Relaxed structures from a DFT study of the etch step *Ti + *OH + HCl(g) → *Ti-Cl + H2O(g) (HCl turning OH into H2O) on TiN(111), with a full layer of O in the places of the next N, and H on one O in three

They can include metastable forms and reference structures, such as a clean host or a free molecule. Learned potentials proposed many of the starting structures, and made any amorphous part.

A slab (ClH5N36O24Ti48), relaxed in r2SCAN+rVV10 with the first 48 atoms held:
114
Lattice="10.3475 0 0 -5.1737 8.9612 0 0 0 25" pbc="T T F"
O 1.725 0 6
O 6.898 0 6
O -0.862 1.494 6
O 4.311 1.494 6
O 1.725 2.987 6
O 6.898 2.987 6
O -0.862 4.481 6
O 4.311 4.481 6
O -3.449 5.974 6
O 1.725 5.974 6
O -0.862 7.468 6
O 4.312 7.468 6
Ti 3.449 0 6.95
Ti 8.623 0 6.95
Ti 0.862 1.494 6.95
Ti 6.036 1.494 6.95
Ti -1.725 2.987 6.95
Ti 3.449 2.987 6.95
Ti 0.862 4.481 6.95
Ti 6.036 4.481 6.95
Ti -1.725 5.974 6.95
Ti 3.449 5.974 6.95
Ti -4.311 7.468 6.95
Ti 0.862 7.468 6.95
N 0 0 8.169
N 5.174 0 8.169
N 2.587 1.494 8.169
N 7.761 1.494 8.169
N 0 2.987 8.169
N 5.174 2.987 8.169
N -2.587 4.481 8.169
N 2.587 4.481 8.169
N 0 5.974 8.169
N 5.174 5.974 8.169
N -2.587 7.468 8.169
N 2.587 7.468 8.169
Ti 1.725 0 9.389
Ti 6.898 0 9.389
Ti -0.862 1.494 9.389
Ti 4.311 1.494 9.389
Ti 1.725 2.987 9.389
Ti 6.898 2.987 9.389
Ti -0.862 4.481 9.389
Ti 4.311 4.481 9.389
Ti -3.449 5.974 9.389
Ti 1.725 5.974 9.389
Ti -0.862 7.468 9.389
Ti 4.312 7.468 9.389
N 0.86 1.497 10.611
N 6.034 1.496 10.612
N -1.721 2.988 10.612
N 3.452 2.986 10.613
N 0.859 4.477 10.613
N 6.033 4.476 10.612
N -1.726 5.978 10.613
N 3.446 5.976 10.612
N -4.307 7.467 10.612
N 0.866 7.467 10.612
N -1.725 8.957 10.613
N 3.447 8.956 10.611
Ti 0.003 0 11.829
Ti 2.582 1.49 11.836
Ti 7.762 1.491 11.831
Ti 5.173 2.985 11.846
Ti -2.587 4.481 11.833
Ti 2.587 4.479 11.836
Ti -0.001 5.974 11.834
Ti 5.172 5.974 11.832
Ti 2.587 7.467 11.849
Ti 0.002 8.959 11.837
Ti 0 2.985 11.851
Ti -2.591 7.469 11.851
N -0.856 1.505 13.063
N 4.316 1.503 13.069
N 1.712 2.988 13.067
N 6.884 2.986 13.066
N -0.856 4.468 13.068
N 4.317 4.469 13.069
N -3.441 5.978 13.062
N 1.729 5.984 13.072
N -0.872 7.466 13.072
N 4.3 7.463 13.059
N 1.721 8.948 13.061
N -3.443 8.951 13.067
Ti 8.634 0.059 14.214
Ti 0.904 1.434 14.24
Ti 5.968 7.454 14.226
Ti 3.487 0.066 14.255
Ti 6.078 1.422 14.254
Ti 3.367 2.982 14.253
Ti 8.54 2.984 14.252
Ti 0.9 4.547 14.256
Ti 6.071 4.553 14.253
Ti -1.685 5.905 14.252
Ti 3.485 5.908 14.261
Ti 0.791 7.465 14.27
O 5.171 0.001 15.264
O 2.583 1.489 15.265
O 7.764 1.491 15.255
O 2.586 4.476 15.262
O 7.758 4.478 15.26
O -0.004 5.97 15.265
O 5.172 5.977 15.259
O 5.167 8.954 15.303
O -0.004 2.982 15.384
O 5.173 2.986 15.381
O -2.594 7.464 15.383
O 2.599 7.472 15.374
H -0.011 2.969 16.348
H 5.176 2.984 16.345
H -2.617 7.455 16.346
H 2.751 7.56 16.336
H 4.791 8.713 16.647
Cl 4.245 8.376 17.893

A slab (ClH3N36O23Ti48), relaxed in r2SCAN+rVV10 with the first 48 atoms held:
111
Lattice="10.3475 0 0 -5.1737 8.9612 0 0 0 25" pbc="T T F"
O 1.72 0 6
O 6.9 0 6
O -0.86 1.49 6
O 4.31 1.49 6
O 1.72 2.99 6
O 6.9 2.99 6
O -0.86 4.48 6
O 4.31 4.48 6
O 1.72 5.97 6
O 6.897 5.97 6
O -0.86 7.47 6
O 4.31 7.47 6
Ti 3.45 0 6.95
Ti 8.62 0 6.95
Ti 0.86 1.49 6.95
Ti 6.04 1.49 6.95
Ti -1.72 2.99 6.95
Ti 3.45 2.99 6.95
Ti 0.86 4.48 6.95
Ti 6.04 4.48 6.95
Ti -1.72 5.97 6.95
Ti 3.45 5.97 6.95
Ti -4.31 7.47 6.95
Ti 0.86 7.47 6.95
N 0 0 8.17
N 5.17 0 8.17
N 2.59 1.49 8.17
N 7.76 1.49 8.17
N 0 2.99 8.17
N 5.17 2.99 8.17
N 2.59 4.48 8.17
N 7.757 4.48 8.17
N 0 5.97 8.17
N 5.17 5.97 8.17
N -2.59 7.47 8.17
N 2.59 7.47 8.17
Ti 1.72 0 9.39
Ti 6.9 0 9.39
Ti -0.86 1.49 9.39
Ti 4.31 1.49 9.39
Ti 1.72 2.99 9.39
Ti 6.9 2.99 9.39
Ti -0.86 4.48 9.39
Ti 4.31 4.48 9.39
Ti 1.72 5.97 9.39
Ti 6.897 5.97 9.39
Ti -0.86 7.47 9.39
Ti 4.31 7.47 9.39
N 0.86 1.495 10.612
N 6.031 1.494 10.611
N -1.722 2.99 10.612
N 3.451 2.982 10.612
N 0.856 4.479 10.613
N 6.034 4.477 10.612
N -1.729 5.98 10.616
N 3.449 5.978 10.612
N -4.305 7.466 10.617
N 0.864 7.467 10.612
N -1.73 8.953 10.616
N 3.45 8.956 10.613
Ti 2.583 1.486 11.842
Ti 7.757 1.492 11.82
Ti 0.002 2.982 11.838
Ti 5.176 2.99 11.838
Ti -2.59 4.485 11.844
Ti 2.586 4.478 11.822
Ti -0.006 5.978 11.842
Ti 5.179 5.974 11.843
Ti 2.581 7.466 11.837
Ti -5.168 8.957 11.844
Ti -0.004 8.954 11.843
Ti -2.587 7.468 11.858
N -0.856 1.503 13.062
N 4.316 1.502 13.062
N 1.709 2.983 13.062
N 6.883 2.987 13.062
N -0.857 4.467 13.063
N 4.319 4.467 13.062
N -3.442 5.987 13.082
N 1.728 5.984 13.062
N -0.88 7.466 13.082
N 4.296 7.466 13.063
N -3.441 8.944 13.082
N 1.729 8.946 13.062
Ti 8.656 0.069 14.243
Ti 6.079 1.427 14.241
Ti 3.369 2.991 14.242
Ti 8.542 2.98 14.242
Ti 0.905 4.543 14.243
Ti 3.482 5.901 14.242
Ti 3.493 0.076 14.264
Ti 0.902 1.421 14.258
Ti 6.074 4.547 14.259
Ti -1.681 5.894 14.264
Ti 0.78 7.466 14.258
Ti 5.944 7.465 14.264
O 5.203 0.012 15.258
O 10.317 0.017 15.258
O 2.582 1.525 15.258
O 7.759 1.49 15.258
O 7.756 4.444 15.258
O 2.585 4.478 15.258
O 0.03 5.957 15.258
O 5.144 5.951 15.259
O -0.003 2.987 15.378
O 5.17 2.982 15.378
O 2.589 7.465 15.378
Cl -2.589 7.465 15.994
H -0.006 2.988 16.341
H 5.167 2.977 16.341
H 2.593 7.463 16.341

A slab (ClH3N36O23Ti48), relaxed in r2SCAN+rVV10 with the first 48 atoms held:
111
Lattice="10.3475 0 0 -5.1737 8.9612 0 0 0 25" pbc="T T F"
O 1.725 0 6
O 6.898 0 6
O -0.862 1.494 6
O 4.311 1.494 6
O 1.725 2.987 6
O 6.898 2.987 6
O -0.862 4.481 6
O 4.311 4.481 6
O -3.449 5.974 6
O 1.725 5.974 6
O -0.862 7.468 6
O 4.312 7.468 6
Ti 3.449 0 6.95
Ti 8.623 0 6.95
Ti 0.862 1.494 6.95
Ti 6.036 1.494 6.95
Ti -1.725 2.987 6.95
Ti 3.449 2.987 6.95
Ti 0.862 4.481 6.95
Ti 6.036 4.481 6.95
Ti -1.725 5.974 6.95
Ti 3.449 5.974 6.95
Ti -4.311 7.468 6.95
Ti 0.862 7.468 6.95
N 0 0 8.169
N 5.174 0 8.169
N 2.587 1.494 8.169
N 7.761 1.494 8.169
N 0 2.987 8.169
N 5.174 2.987 8.169
N -2.587 4.481 8.169
N 2.587 4.481 8.169
N 0 5.974 8.169
N 5.174 5.974 8.169
N -2.587 7.468 8.169
N 2.587 7.468 8.169
Ti 1.725 0 9.389
Ti 6.898 0 9.389
Ti -0.862 1.494 9.389
Ti 4.311 1.494 9.389
Ti 1.725 2.987 9.389
Ti 6.898 2.987 9.389
Ti -0.862 4.481 9.389
Ti 4.311 4.481 9.389
Ti -3.449 5.974 9.389
Ti 1.725 5.974 9.389
Ti -0.862 7.468 9.389
Ti 4.312 7.468 9.389
N 0.861 1.487 10.617
N 6.035 1.501 10.617
N -1.712 2.971 10.6
N 3.462 3.003 10.601
N 0.862 4.473 10.617
N 6.035 4.487 10.618
N -1.73 5.977 10.612
N 3.451 5.979 10.618
N -4.306 7.467 10.614
N 0.848 7.467 10.597
N -1.73 8.959 10.612
N 3.452 8.956 10.618
Ti 5.171 0 11.828
Ti 2.609 1.531 11.8
Ti 7.771 1.485 11.843
Ti -2.563 4.441 11.801
Ti 2.597 4.489 11.841
Ti -0.002 5.974 11.831
Ti 2.537 7.469 11.812
Ti 0.006 2.972 11.853
Ti 5.18 3.003 11.852
Ti 5.197 6.023 11.881
Ti -2.631 7.467 11.877
Ti 5.196 8.912 11.881
N 1.751 0.013 13.044
N -3.422 5.959 13.043
N 4.257 7.468 13.02
N 4.312 1.515 13.068
N 9.481 1.474 13.069
N 1.714 2.988 13.072
N 6.888 2.987 13.072
N -0.861 4.459 13.069
N 4.307 4.499 13.069
N 1.722 5.987 13.058
N -0.853 7.467 13.052
N 1.722 8.947 13.058
Ti 8.648 0.014 14.206
Ti 3.448 0.078 14.189
Ti 0.91 1.409 14.19
Ti 6.085 4.563 14.191
Ti -1.725 5.895 14.189
Ti 3.474 5.961 14.204
Ti 6.076 1.41 14.265
Ti 3.349 2.982 14.279
Ti 8.523 2.993 14.278
Ti 0.902 4.564 14.266
Ti 0.772 7.468 14.272
O 2.59 1.484 15.27
O 7.763 1.469 15.253
O -2.585 4.49 15.271
O 2.59 4.504 15.253
O -0.008 5.993 15.262
O -0.009 8.941 15.262
O 10.306 0.011 15.395
O -0.001 2.979 15.367
O 5.172 2.994 15.367
O 5.132 5.964 15.394
O -2.493 7.467 15.554
Ti 5.913 7.468 15.978
H 0.018 2.954 16.33
H 5.191 3.017 16.33
H -1.905 7.467 16.326
Cl 5.983 7.469 18.193
